Relaxed structures from a DFT study of an adlayer of CHC on Al/Rh-terminated RhAl(110)

They can include metastable forms and reference structures, such as a clean host or a free molecule. Learned potentials proposed many of the starting structures, and made any amorphous part.

A slab (Al32C10H5Rh32), relaxed in rev-vdW-DF2 with the first 32 atoms held:
79
Lattice="10.3569 0 0 -3.4523 9.7646 0 0 0 25" pbc="T T F"
Rh 0.863 1.221 6
Al 3.452 1.221 6
Rh 6.042 1.221 6
Al 8.631 1.221 6
Al 0 3.662 6
Rh 2.589 3.662 6
Al 5.178 3.662 6
Rh 7.768 3.662 6
Rh -0.863 6.103 6
Al 1.726 6.103 6
Rh 4.315 6.103 6
Al 6.905 6.103 6
Al -1.726 8.544 6
Rh 0.863 8.544 6
Al 3.452 8.544 6
Rh 6.042 8.544 6
Al 0 0 8.114
Rh 2.589 0 8.114
Al 5.178 0 8.114
Rh 7.768 0 8.114
Rh -0.863 2.441 8.114
Al 1.726 2.441 8.114
Rh 4.315 2.441 8.114
Al 6.905 2.441 8.114
Al -1.726 4.882 8.114
Rh 0.863 4.882 8.114
Al 3.452 4.882 8.114
Rh 6.042 4.882 8.114
Rh -2.589 7.324 8.114
Al 0 7.324 8.114
Rh 2.589 7.324 8.114
Al 5.179 7.324 8.114
Rh 0.876 1.213 10.213
Rh 6.013 1.236 10.237
Al 8.626 1.225 10.237
Al 0.004 3.659 10.186
Rh 2.621 3.65 10.236
Al 5.176 3.666 10.19
Rh 7.786 3.665 10.198
Rh -0.852 6.102 10.228
Al 1.73 6.1 10.245
Rh 4.311 6.103 10.224
Al 6.906 6.108 10.186
Al -1.729 8.545 10.198
Al 3.447 8.547 10.186
Rh 6.02 8.541 10.197
Al 3.448 1.218 10.32
Rh 0.821 8.558 10.261
Rh 6.064 4.825 12.211
Rh -2.607 7.388 12.22
Al 1.743 2.429 12.339
Rh -0.795 2.504 12.28
Rh 0.834 4.761 12.264
Rh 2.647 7.42 12.263
Rh 4.248 9.713 12.283
Al 10.186 0.051 12.351
Al 7.027 2.403 12.365
Rh 4.481 2.645 12.426
Al 8.497 5.01 12.434
Al 5.324 7.196 12.439
Al 1.778 9.724 12.372
Al 3.301 5.024 12.501
Al 0.176 7.184 12.469
Rh -1.16 9.628 12.45
C 3.981 0.793 13.534
C 2.964 1.6 13.818
C -0.725 4.197 13.769
C 4.623 4.387 13.792
C -1.105 7.81 13.787
C 4.206 8.007 13.786
C 0.329 3.437 14.02
C 5.718 3.657 14.018
C 3.142 8.746 14.034
C -2.213 8.473 14.069
H 2.633 1.926 14.812
H 0.803 3.093 14.937
H 6.252 3.328 14.912
H -2.759 8.813 14.947
H 2.618 9.102 14.919

A slab (Al32C10H5Rh32), relaxed in rev-vdW-DF2 with the first 32 atoms held:
79
Lattice="10.3569 0 0 -3.4523 9.7646 0 0 0 25" pbc="T T F"
Rh 0.863 1.221 6
Al 3.452 1.221 6
Rh 6.042 1.221 6
Al 8.631 1.221 6
Al 0 3.662 6
Rh 2.589 3.662 6
Al 5.178 3.662 6
Rh 7.768 3.662 6
Rh -0.863 6.103 6
Al 1.726 6.103 6
Rh 4.315 6.103 6
Al 6.905 6.103 6
Al -1.726 8.544 6
Rh 0.863 8.544 6
Al 3.452 8.544 6
Rh 6.042 8.544 6
Al 0 0 8.114
Rh 2.589 0 8.114
Al 5.178 0 8.114
Rh 7.768 0 8.114
Rh -0.863 2.441 8.114
Al 1.726 2.441 8.114
Rh 4.315 2.441 8.114
Al 6.905 2.441 8.114
Al -1.726 4.882 8.114
Rh 0.863 4.882 8.114
Al 3.452 4.882 8.114
Rh 6.042 4.882 8.114
Rh -2.589 7.324 8.114
Al 0 7.324 8.114
Rh 2.589 7.324 8.114
Al 5.179 7.324 8.114
Rh 0.889 1.202 10.229
Rh 6.024 1.243 10.244
Al 8.626 1.22 10.242
Rh 2.616 3.644 10.229
Al -0.002 3.663 10.185
Al 5.183 3.665 10.188
Rh 7.771 3.656 10.229
Rh -0.857 6.102 10.228
Al 1.725 6.108 10.242
Rh 4.308 6.123 10.197
Al 6.906 6.102 10.178
Al -1.727 8.539 10.189
Rh 6.02 8.544 10.197
Rh 0.837 8.553 10.244
Al 3.44 8.553 10.19
Al 3.452 1.221 10.316
Rh 5.982 4.889 12.21
Rh 7.742 7.377 12.21
Al 5.163 0.011 12.338
Rh -0.776 2.494 12.266
Rh 0.843 4.782 12.266
Rh 2.639 7.411 12.281
Rh 4.25 9.689 12.28
Al 10.244 0.041 12.359
Al 1.675 2.477 12.381
Rh 4.472 2.666 12.418
Al 3.376 4.975 12.359
Al 8.461 5.003 12.398
Rh -1.023 9.542 12.419
Al 7.108 2.34 12.51
Al 0.164 7.166 12.51
Al 5.308 7.232 12.472
C 2.895 1.616 13.543
C -0.768 4.205 13.742
C 3.962 0.86 13.796
C 6.062 3.381 13.787
C -1.166 7.805 13.787
C 4.168 8.038 13.805
C 0.283 3.462 14.032
C 5.003 4.162 14.016
C -2.255 8.543 14.016
C 3.101 8.793 14.017
H 4.329 0.6 14.799
H 0.777 3.112 14.935
H 4.509 4.546 14.91
H -2.784 8.879 14.91
H 2.607 9.142 14.923

A slab (Al32C10H5Rh32), relaxed in rev-vdW-DF2 with the first 32 atoms held:
79
Lattice="10.3569 0 0 -3.4523 9.7646 0 0 0 25" pbc="T T F"
Rh 0.863 1.221 6
Al 3.452 1.221 6
Rh 6.042 1.221 6
Al 8.631 1.221 6
Al 0 3.662 6
Rh 2.589 3.662 6
Al 5.178 3.662 6
Rh 7.768 3.662 6
Rh -0.863 6.103 6
Al 1.726 6.103 6
Rh 4.315 6.103 6
Al 6.905 6.103 6
Al -1.726 8.544 6
Rh 0.863 8.544 6
Al 3.452 8.544 6
Rh 6.042 8.544 6
Al 0 0 8.114
Rh 2.589 0 8.114
Al 5.178 0 8.114
Rh 7.768 0 8.114
Rh -0.863 2.441 8.114
Al 1.726 2.441 8.114
Rh 4.315 2.441 8.114
Al 6.905 2.441 8.114
Al -1.726 4.882 8.114
Rh 0.863 4.882 8.114
Al 3.452 4.882 8.114
Rh 6.042 4.882 8.114
Rh -2.589 7.324 8.114
Al 0 7.324 8.114
Rh 2.589 7.324 8.114
Al 5.179 7.324 8.114
Al 3.445 1.214 10.232
Rh 6.058 1.226 10.232
Rh 7.769 3.645 10.233
Al -0.01 3.663 10.207
Rh 2.576 3.651 10.196
Al 5.17 3.668 10.17
Rh -0.853 6.114 10.2
Al 1.734 6.098 10.195
Rh 4.322 6.119 10.196
Al 6.909 6.112 10.232
Al -1.73 8.547 10.189
Rh 0.856 8.532 10.2
Al 3.447 8.553 10.206
Rh 0.836 1.25 10.266
Al 8.627 1.223 10.338
Rh 6.005 8.56 10.266
Rh 4.343 2.533 12.24
Rh 5.965 4.826 12.24
Rh 0.843 4.852 12.237
Rh 2.612 7.353 12.237
Al 5.038 0.051 12.334
Al 3.386 4.93 12.322
Al 8.536 4.997 12.333
Rh -2.51 7.387 12.279
Al -3.371 9.707 12.341
Rh -0.897 9.67 12.279
Al 6.953 2.407 12.437
Al 1.897 2.314 12.501
Rh -0.815 2.741 12.463
Al 0.175 7.2 12.48
Al 5.356 7.206 12.501
Rh 4.048 9.622 12.458
C 9.248 0.782 13.551
C 5.762 3.249 13.771
C 0.881 3.311 13.826
C 4.079 7.835 13.826
C -0.959 8.003 13.816
C 8.222 1.51 13.911
C 4.685 4.013 13.948
C -2.021 8.754 14.033
C -0.111 4.158 14.065
C 2.949 8.487 14.065
H 7.785 1.814 14.862
H 4.182 4.369 14.851
H -0.619 4.581 14.93
H 2.382 8.822 14.932
H -2.557 9.134 14.9

A slab (Al32C12H6Rh32), relaxed in rev-vdW-DF2 with the first 32 atoms held:
82
Lattice="10.3569 0 0 -3.4523 9.7646 0 0 0 25" pbc="T T F"
Rh 0.863 1.221 6
Al 3.452 1.221 6
Rh 6.042 1.221 6
Al 8.631 1.221 6
Al 0 3.662 6
Rh 2.589 3.662 6
Al 5.178 3.662 6
Rh 7.768 3.662 6
Rh -0.863 6.103 6
Al 1.726 6.103 6
Rh 4.315 6.103 6
Al 6.905 6.103 6
Al -1.726 8.544 6
Rh 0.863 8.544 6
Al 3.452 8.544 6
Rh 6.042 8.544 6
Al 0 0 8.114
Rh 2.589 0 8.114
Al 5.178 0 8.114
Rh 7.768 0 8.114
Rh -0.863 2.441 8.114
Al 1.726 2.441 8.114
Rh 4.315 2.441 8.114
Al 6.905 2.441 8.114
Al -1.726 4.882 8.114
Rh 0.863 4.882 8.114
Al 3.452 4.882 8.114
Rh 6.042 4.882 8.114
Rh -2.589 7.324 8.114
Al 0 7.324 8.114
Rh 2.589 7.324 8.114
Al 5.179 7.324 8.114
Rh 0.863 1.221 10.23
Al 0.007 3.659 10.19
Rh 2.623 3.66 10.21
Al 5.182 3.663 10.182
Rh 7.813 3.65 10.241
Rh -0.863 6.103 10.214
Al 1.728 6.099 10.185
Rh 4.315 6.103 10.213
Al 6.903 6.107 10.185
Al -1.734 8.547 10.19
Al 3.448 8.542 10.182
Rh 6.007 8.546 10.21
Rh 0.818 8.555 10.241
Al 3.456 1.217 10.306
Rh 6.042 1.22 10.285
Al 8.627 1.224 10.306
Rh 0.879 4.818 12.22
Rh 6.042 4.84 12.213
Rh -2.605 7.388 12.22
Rh 2.589 7.366 12.214
Al 10.254 0.002 12.293
Al 1.83 2.439 12.293
Al 6.896 2.506 12.348
Al 1.734 9.7 12.348
Rh -0.618 2.596 12.439
Rh 4.431 2.668 12.422
Al 8.491 5.021 12.423
Al 0.139 7.185 12.423
Rh 4.2 9.538 12.422
Rh -1.108 9.61 12.439
Al 3.309 5.029 12.458
Al 5.322 7.176 12.458
C 4.005 0.807 13.556
C 8.078 1.635 13.556
C 9.124 0.859 13.827
C 2.959 1.582 13.827
C -0.641 4.428 13.797
C 4.566 4.446 13.816
C -1.085 7.779 13.797
C 4.065 7.761 13.816
C 5.641 3.706 14.044
C 2.99 8.5 14.045
C 0.452 3.742 14.068
C -2.178 8.464 14.068
H 9.488 0.546 14.813
H 2.594 1.895 14.813
H 6.188 3.327 14.905
H 2.442 8.878 14.906
H 0.981 3.394 14.951
H -2.707 8.812 14.951

A slab (Al32C12H6Rh32), relaxed in rev-vdW-DF2 with the first 32 atoms held:
82
Lattice="10.3569 0 0 -3.4523 9.7646 0 0 0 25" pbc="T T F"
Rh 0.863 1.221 6
Al 3.452 1.221 6
Rh 6.042 1.221 6
Al 8.631 1.221 6
Al 0 3.662 6
Rh 2.589 3.662 6
Al 5.178 3.662 6
Rh 7.768 3.662 6
Rh -0.863 6.103 6
Al 1.726 6.103 6
Rh 4.315 6.103 6
Al 6.905 6.103 6
Al -1.726 8.544 6
Rh 0.863 8.544 6
Al 3.452 8.544 6
Rh 6.042 8.544 6
Al 0 0 8.114
Rh 2.589 0 8.114
Al 5.178 0 8.114
Rh 7.768 0 8.114
Rh -0.863 2.441 8.114
Al 1.726 2.441 8.114
Rh 4.315 2.441 8.114
Al 6.905 2.441 8.114
Al -1.726 4.882 8.114
Rh 0.863 4.882 8.114
Al 3.452 4.882 8.114
Rh 6.042 4.882 8.114
Rh -2.589 7.324 8.114
Al 0 7.324 8.114
Rh 2.589 7.324 8.114
Al 5.179 7.324 8.114
Al 0.007 3.661 10.183
Rh 2.634 3.655 10.232
Al 5.186 3.661 10.183
Rh 7.812 3.655 10.232
Rh -0.868 6.106 10.213
Al 1.723 6.102 10.183
Rh 4.31 6.106 10.213
Al 6.901 6.102 10.183
Al -1.73 8.544 10.184
Al 3.449 8.544 10.184
Rh 0.829 8.551 10.219
Rh 6.007 8.551 10.218
Rh 0.876 1.215 10.258
Al 3.456 1.219 10.306
Rh 6.054 1.215 10.258
Al 8.634 1.219 10.306
Rh 0.859 4.833 12.217
Rh 6.037 4.833 12.217
Rh 2.567 7.38 12.214
Rh 7.745 7.38 12.214
Al 1.763 2.506 12.332
Al 6.942 2.506 12.332
Al 1.666 9.761 12.313
Al 6.844 9.761 12.313
Rh -0.659 2.603 12.419
Rh 4.52 2.604 12.419
Al 3.3 5.024 12.43
Al 8.479 5.024 12.43
Rh -1.005 9.542 12.428
Rh 4.174 9.543 12.428
Al 0.129 7.178 12.451
Al 5.307 7.178 12.451
C 2.897 1.621 13.574
C 8.075 1.622 13.575
C 3.956 0.853 13.818
C 9.134 0.853 13.819
C -0.658 4.432 13.808
C 4.52 4.432 13.808
C -1.136 7.769 13.798
C 4.044 7.769 13.798
C -2.211 8.511 14.037
C 2.968 8.511 14.036
C 0.433 3.74 14.062
C 5.611 3.74 14.063
H 4.338 0.551 14.801
H 9.517 0.55 14.801
H 0.991 3.347 14.907
H 6.17 3.348 14.908
H -2.727 8.847 14.934
H 2.452 8.848 14.934

A slab (Al32C12H6Rh32), relaxed in rev-vdW-DF2 with the first 32 atoms held:
82
Lattice="10.3569 0 0 -3.4523 9.7646 0 0 0 25" pbc="T T F"
Rh 0.863 1.221 6
Al 3.452 1.221 6
Rh 6.042 1.221 6
Al 8.631 1.221 6
Al 0 3.662 6
Rh 2.589 3.662 6
Al 5.178 3.662 6
Rh 7.768 3.662 6
Rh -0.863 6.103 6
Al 1.726 6.103 6
Rh 4.315 6.103 6
Al 6.905 6.103 6
Al -1.726 8.544 6
Rh 0.863 8.544 6
Al 3.452 8.544 6
Rh 6.042 8.544 6
Al 0 0 8.114
Rh 2.589 0 8.114
Al 5.178 0 8.114
Rh 7.768 0 8.114
Rh -0.863 2.441 8.114
Al 1.726 2.441 8.114
Rh 4.315 2.441 8.114
Al 6.905 2.441 8.114
Al -1.726 4.882 8.114
Rh 0.863 4.882 8.114
Al 3.452 4.882 8.114
Rh 6.042 4.882 8.114
Rh -2.589 7.324 8.114
Al 0 7.324 8.114
Rh 2.589 7.324 8.114
Al 5.179 7.324 8.114
Rh 0.884 1.202 10.211
Rh 6.038 1.243 10.219
Al 8.63 1.216 10.188
Al -0.002 3.67 10.19
Al 5.184 3.663 10.18
Rh 7.778 3.657 10.217
Rh -0.844 6.093 10.245
Rh 4.285 6.143 10.238
Al 6.905 6.095 10.168
Al -1.727 8.54 10.169
Rh 6.02 8.538 10.182
Al 3.434 8.55 10.201
Al 3.453 1.228 10.301
Rh 2.591 3.664 10.277
Al 1.725 6.109 10.325
Rh 0.845 8.542 10.265
Rh -0.793 2.427 12.229
Rh 6.015 4.871 12.209
Rh 7.739 7.367 12.182
Rh 4.288 9.738 12.239
Al 10.25 0.013 12.332
Al 5.147 0.087 12.303
Al 3.538 4.871 12.314
Al 1.673 2.441 12.352
Rh 4.527 2.62 12.417
Rh 0.698 4.702 12.434
Al 8.454 4.989 12.422
Al 0.042 7.244 12.43
Rh -1.043 9.592 12.389
Al 7.121 2.344 12.459
Al 5.312 7.226 12.458
Rh 2.65 7.598 12.458
C 2.91 1.648 13.555
C 2.383 5.658 13.588
C 3.947 0.851 13.809
C 6.158 3.343 13.809
C -0.957 3.99 13.791
C -1.258 7.899 13.791
C 4.357 8.188 13.842
C 1.326 6.372 13.902
C 5.103 4.105 14.043
C -2.371 8.616 13.97
C 0.104 3.24 14.053
C 3.349 9.012 14.071
H 4.296 0.542 14.805
H 0.842 6.639 14.842
H 0.641 2.887 14.931
H 4.554 4.494 14.897
H -2.927 8.936 14.855
H 2.842 9.427 14.94

A slab (Al32C12H6Rh32), relaxed in rev-vdW-DF2 with the first 32 atoms held:
82
Lattice="10.3569 0 0 -3.4523 9.7646 0 0 0 25" pbc="T T F"
Rh 0.863 1.221 6
Al 3.452 1.221 6
Rh 6.042 1.221 6
Al 8.631 1.221 6
Al 0 3.662 6
Rh 2.589 3.662 6
Al 5.178 3.662 6
Rh 7.768 3.662 6
Rh -0.863 6.103 6
Al 1.726 6.103 6
Rh 4.315 6.103 6
Al 6.905 6.103 6
Al -1.726 8.544 6
Rh 0.863 8.544 6
Al 3.452 8.544 6
Rh 6.042 8.544 6
Al 0 0 8.114
Rh 2.589 0 8.114
Al 5.178 0 8.114
Rh 7.768 0 8.114
Rh -0.863 2.441 8.114
Al 1.726 2.441 8.114
Rh 4.315 2.441 8.114
Al 6.905 2.441 8.114
Al -1.726 4.882 8.114
Rh 0.863 4.882 8.114
Al 3.452 4.882 8.114
Rh 6.042 4.882 8.114
Rh -2.589 7.324 8.114
Al 0 7.324 8.114
Rh 2.589 7.324 8.114
Al 5.179 7.324 8.114
Rh 0.874 1.208 10.188
Al 8.629 1.214 10.188
Rh 6.027 1.251 10.243
Al -0.001 3.671 10.194
Rh 2.584 3.67 10.249
Al 5.181 3.664 10.183
Rh 7.779 3.655 10.215
Rh -0.841 6.092 10.25
Rh 4.294 6.142 10.229
Al 6.904 6.096 10.179
Al -1.727 8.544 10.176
Al 3.435 8.547 10.196
Rh 6.022 8.533 10.18
Al 3.451 1.221 10.308
Al 1.723 6.108 10.318
Rh 0.838 8.549 10.29
Rh -0.778 2.423 12.229
Rh 6.008 4.857 12.217
Rh 7.746 7.378 12.194
Rh 4.291 9.722 12.241
Al 5.229 0.04 12.341
Al 10.217 0.014 12.318
Al 1.755 2.4 12.305
Al 3.522 4.909 12.292
Al 7.114 2.337 12.428
Rh 4.429 2.667 12.422
Rh 0.717 4.672 12.445
Al 8.46 4.987 12.416
Al 0.063 7.253 12.417
Rh 2.674 7.549 12.444
Rh -1.139 9.646 12.413
Al 5.33 7.213 12.476
C 3.992 0.808 13.569
C 2.394 5.63 13.63
C 2.959 1.599 13.831
C 6.155 3.287 13.807
C -0.949 3.984 13.781
C -1.198 7.893 13.8
C 1.338 6.353 13.91
C 4.37 8.175 13.859
C -2.331 8.545 14.018
C 0.104 3.224 14.056
C 5.14 4.082 14.062
C 3.347 8.978 14.077
H 2.561 1.904 14.804
H 0.833 6.654 14.827
H 4.572 4.478 14.899
H -2.905 8.883 14.881
H 2.785 9.39 14.912
H 0.593 2.875 14.964

A slab (Al32C16H8Rh32), relaxed in rev-vdW-DF2 with the first 32 atoms held:
88
Lattice="10.3569 0 0 -3.4523 9.7646 0 0 0 25" pbc="T T F"
Rh 0.863 1.221 6
Al 3.452 1.221 6
Rh 6.042 1.221 6
Al 8.631 1.221 6
Al 0 3.662 6
Rh 2.589 3.662 6
Al 5.178 3.662 6
Rh 7.768 3.662 6
Rh -0.863 6.103 6
Al 1.726 6.103 6
Rh 4.315 6.103 6
Al 6.905 6.103 6
Al -1.726 8.544 6
Rh 0.863 8.544 6
Al 3.452 8.544 6
Rh 6.042 8.544 6
Al 0 0 8.114
Rh 2.589 0 8.114
Al 5.178 0 8.114
Rh 7.768 0 8.114
Rh -0.863 2.441 8.114
Al 1.726 2.441 8.114
Rh 4.315 2.441 8.114
Al 6.905 2.441 8.114
Al -1.726 4.882 8.114
Rh 0.863 4.882 8.114
Al 3.452 4.882 8.114
Rh 6.042 4.882 8.114
Rh -2.589 7.324 8.114
Al 0 7.324 8.114
Rh 2.589 7.324 8.114
Al 5.179 7.324 8.114
Rh 0.849 1.227 10.236
Al 3.448 1.224 10.176
Rh 6.03 1.232 10.237
Al -0.004 3.665 10.175
Rh 2.578 3.673 10.236
Rh 7.753 3.668 10.236
Rh -0.874 6.114 10.237
Rh 4.301 6.109 10.236
Al 6.9 6.106 10.176
Al 3.448 8.547 10.175
Rh 0.849 8.551 10.236
Rh 6.03 8.556 10.236
Al 8.633 1.219 10.256
Al 5.181 3.66 10.256
Al 1.729 6.101 10.256
Al -1.724 8.543 10.256
Al 5.175 0.003 12.345
Al 1.722 2.444 12.344
Al 6.993 2.379 12.261
Al 3.54 4.821 12.262
Al 8.628 4.885 12.345
Al 0.088 7.261 12.261
Al 5.175 7.327 12.344
Al -3.364 9.703 12.262
Rh 2.62 0.193 12.38
Rh 4.144 2.349 12.38
Rh -0.833 2.634 12.38
Rh 0.692 4.79 12.38
Rh 6.072 5.075 12.38
Rh 7.596 7.231 12.38
Rh 2.62 7.516 12.38
Rh 4.144 9.672 12.38
C 9.285 0.758 13.526
C 5.833 3.199 13.525
C 2.38 5.64 13.526
C -1.072 8.082 13.524
C 8.239 1.498 13.828
C 4.787 3.939 13.828
C 1.334 6.381 13.827
C -2.118 8.822 13.827
C 4.232 0.668 13.908
C 0.78 3.11 13.908
C 7.685 5.551 13.908
C 4.233 7.992 13.908
C 3.184 1.409 14.146
C -0.268 3.85 14.145
C 6.636 6.292 14.146
C 3.184 8.733 14.146
H 7.757 1.84 14.742
H 4.307 4.28 14.744
H 0.854 6.722 14.742
H -2.598 9.162 14.743
H 2.561 1.85 14.916
H -0.892 4.291 14.914
H 6.012 6.732 14.915
H 2.56 9.173 14.915

A slab (Al32C16H8Rh32), relaxed in rev-vdW-DF2 with the first 32 atoms held:
88
Lattice="10.3569 0 0 -3.4523 9.7646 0 0 0 25" pbc="T T F"
Rh 0.863 1.221 6
Al 3.452 1.221 6
Rh 6.042 1.221 6
Al 8.631 1.221 6
Al 0 3.662 6
Rh 2.589 3.662 6
Al 5.178 3.662 6
Rh 7.768 3.662 6
Rh -0.863 6.103 6
Al 1.726 6.103 6
Rh 4.315 6.103 6
Al 6.905 6.103 6
Al -1.726 8.544 6
Rh 0.863 8.544 6
Al 3.452 8.544 6
Rh 6.042 8.544 6
Al 0 0 8.114
Rh 2.589 0 8.114
Al 5.178 0 8.114
Rh 7.768 0 8.114
Rh -0.863 2.441 8.114
Al 1.726 2.441 8.114
Rh 4.315 2.441 8.114
Al 6.905 2.441 8.114
Al -1.726 4.882 8.114
Rh 0.863 4.882 8.114
Al 3.452 4.882 8.114
Rh 6.042 4.882 8.114
Rh -2.589 7.324 8.114
Al 0 7.324 8.114
Rh 2.589 7.324 8.114
Al 5.179 7.324 8.114
Al 8.64 1.249 10.229
Al 0.003 3.66 10.167
Al 5.179 3.673 10.224
Rh 7.748 3.68 10.189
Rh -0.887 6.115 10.189
Al 1.702 6.085 10.229
Rh 4.256 6.131 10.204
Al 6.88 6.12 10.151
Al -1.737 8.54 10.224
Rh 5.995 8.59 10.204
Rh 0.899 1.207 10.252
Al 3.474 1.205 10.306
Rh 6.049 1.228 10.252
Rh 2.614 3.632 10.252
Rh 0.859 8.534 10.252
Al 3.437 8.555 10.276
Rh -0.867 2.589 12.221
Rh 0.723 4.837 12.222
Rh 6.02 5.042 12.197
Rh 7.61 7.291 12.198
Al 5.161 7.336 12.292
Al 1.843 9.682 12.283
Rh 7.849 0.309 12.449
Al 1.834 2.365 12.384
Al -1.723 4.88 12.4
Al 3.452 4.906 12.43
Al 6.882 9.758 12.43
Al 6.968 2.586 12.458
Rh 4.44 2.722 12.46
Rh 2.324 7.144 12.45
Al -0.116 7.215 12.458
Rh -1.086 9.554 12.459
C 4.051 0.797 13.405
C 3.968 8.18 13.502
C 0.68 3.18 13.703
C 7.51 5.674 13.758
C 3.051 1.505 13.875
C 2.943 8.904 13.892
C 9.078 0.532 14.036
C -0.355 3.912 14.019
C 2.525 5.91 14.036
C 6.453 6.421 13.969
C 5.64 2.988 14.067
C -0.939 8.333 14.066
H 5.899 6.811 14.821
H 2.698 1.754 14.875
H -0.877 4.28 14.897
H 2.539 9.19 14.864
C 9.79 0.339 15.027
C 2.948 5.3 15.023
C 6.315 2.873 15.094
C -0.609 7.736 15.095
H 0.07 0.231 15.883
H 3.266 4.732 15.877
H 6.916 2.816 15.981
H -0.358 7.189 15.983

A slab (Al32C16H8Rh32), relaxed in rev-vdW-DF2 with the first 32 atoms held:
88
Lattice="10.3569 0 0 -3.4523 9.7646 0 0 0 25" pbc="T T F"
Rh 0.863 1.221 6
Al 3.452 1.221 6
Rh 6.042 1.221 6
Al 8.631 1.221 6
Al 0 3.662 6
Rh 2.589 3.662 6
Al 5.178 3.662 6
Rh 7.768 3.662 6
Rh -0.863 6.103 6
Al 1.726 6.103 6
Rh 4.315 6.103 6
Al 6.905 6.103 6
Al -1.726 8.544 6
Rh 0.863 8.544 6
Al 3.452 8.544 6
Rh 6.042 8.544 6
Al 0 0 8.114
Rh 2.589 0 8.114
Al 5.178 0 8.114
Rh 7.768 0 8.114
Rh -0.863 2.441 8.114
Al 1.726 2.441 8.114
Rh 4.315 2.441 8.114
Al 6.905 2.441 8.114
Al -1.726 4.882 8.114
Rh 0.863 4.882 8.114
Al 3.452 4.882 8.114
Rh 6.042 4.882 8.114
Rh -2.589 7.324 8.114
Al 0 7.324 8.114
Rh 2.589 7.324 8.114
Al 5.179 7.324 8.114
Al -0.001 3.659 10.15
Rh 0.887 1.212 10.234
Rh 6.044 1.229 10.246
Al 8.632 1.254 10.214
Rh 2.626 3.619 10.239
Al 5.181 3.665 10.205
Rh 7.748 3.69 10.192
Rh -0.913 6.129 10.232
Al 1.717 6.082 10.22
Rh 4.269 6.124 10.196
Al 6.896 6.136 10.163
Al -1.748 8.53 10.213
Al 3.474 1.199 10.292
Rh 0.841 8.526 10.277
Al 3.439 8.551 10.26
Rh 6.017 8.563 10.251
Rh -0.866 2.597 12.219
Rh 0.754 4.815 12.184
Rh 6.02 5.041 12.164
Al 5.146 7.334 12.286
Al 1.863 9.653 12.276
Al 10.251 0.118 12.388
Rh 7.828 0.312 12.423
Al 1.831 2.398 12.355
Al -1.706 4.887 12.4
Al 3.458 4.866 12.419
Al 0.03 7.179 12.426
Rh -1.159 9.593 12.423
Al 6.971 2.599 12.454
Rh 4.461 2.68 12.461
Rh 2.422 7.124 12.452
Rh 7.633 7.397 12.502
C 4.026 0.729 13.371
C 4.021 8.2 13.544
C 0.703 3.192 13.709
C 3.05 1.49 13.823
C 7.451 5.559 13.765
C -1.023 7.889 13.874
C 2.971 8.904 13.904
C -0.31 3.958 14.009
C 2.61 5.892 14.049
C 6.348 6.256 13.969
C 8.992 0.726 14.056
C 5.636 2.89 14.096
C -2.071 8.646 14.143
H 2.674 1.723 14.819
H 5.768 6.629 14.811
H -0.832 4.344 14.88
H 2.559 9.212 14.865
C 2.998 5.259 15.035
H -2.657 9.041 14.968
C 6.295 2.824 15.135
C 9.302 0.788 15.249
H 3.285 4.681 15.891
H 6.887 2.794 16.029
H 9.608 0.945 16.264

A slab (Al32C16H8Rh32), relaxed in rev-vdW-DF2 with the first 32 atoms held:
88
Lattice="10.3569 0 0 -3.4523 9.7646 0 0 0 25" pbc="T T F"
Rh 0.863 1.221 6
Al 3.452 1.221 6
Rh 6.042 1.221 6
Al 8.631 1.221 6
Al 0 3.662 6
Rh 2.589 3.662 6
Al 5.178 3.662 6
Rh 7.768 3.662 6
Rh -0.863 6.103 6
Al 1.726 6.103 6
Rh 4.315 6.103 6
Al 6.905 6.103 6
Al -1.726 8.544 6
Rh 0.863 8.544 6
Al 3.452 8.544 6
Rh 6.042 8.544 6
Al 0 0 8.114
Rh 2.589 0 8.114
Al 5.178 0 8.114
Rh 7.768 0 8.114
Rh -0.863 2.441 8.114
Al 1.726 2.441 8.114
Rh 4.315 2.441 8.114
Al 6.905 2.441 8.114
Al -1.726 4.882 8.114
Rh 0.863 4.882 8.114
Al 3.452 4.882 8.114
Rh 6.042 4.882 8.114
Rh -2.589 7.324 8.114
Al 0 7.324 8.114
Rh 2.589 7.324 8.114
Al 5.179 7.324 8.114
Al 3.438 1.208 10.237
Rh 0.833 1.253 10.237
Rh 2.619 3.641 10.23
Rh 7.808 3.639 10.238
Al 0.013 3.683 10.215
Al 5.171 3.659 10.233
Rh -0.87 6.098 10.201
Al 1.733 6.095 10.17
Rh 4.341 6.082 10.21
Al 6.914 6.116 10.195
Rh 0.855 8.538 10.205
Al 3.45 8.529 10.242
Al -1.746 8.576 10.174
Rh 5.996 8.585 10.235
Rh 6.035 1.214 10.282
Al 8.598 1.236 10.259
Rh 0.939 4.947 12.213
Rh 2.552 7.203 12.219
Rh -2.56 7.419 12.182
Al 10.187 0.137 12.349
Al 6.804 2.553 12.295
Rh 6.088 4.987 12.262
Al 1.714 9.63 12.325
Rh -0.918 9.729 12.28
Al 1.779 2.464 12.39
Al 5.183 7.267 12.422
Al -0.094 7.369 12.388
Rh 4.294 2.43 12.463
Rh -0.781 2.602 12.467
Al 3.518 4.859 12.499
Al -1.668 4.979 12.455
Rh 4.179 9.636 12.505
C 8.195 1.899 13.667
C -2.604 9.074 13.742
C 4.081 0.779 13.829
C 1.038 6.594 13.757
C 0.47 2.578 14.035
C 7.153 4.996 13.976
C 2.089 5.839 13.998
C -1.615 8.268 14.009
C 4.642 8.467 14.059
C 7.175 1.331 14.175
C 4.256 3.551 14.164
C 8.044 4.957 14.837
H 6.407 1.227 14.935
H 2.577 5.459 14.895
H -1.039 7.908 14.858
C 4.306 0.302 14.956
C 1.22 2.451 15.004
C 5.032 7.74 14.976
C 4.33 3.914 15.338
H -1.601 4.868 15.638
H 1.916 2.37 15.816
H 5.413 7.123 15.767
H 0.935 9.547 15.893
H 4.447 4.263 16.345
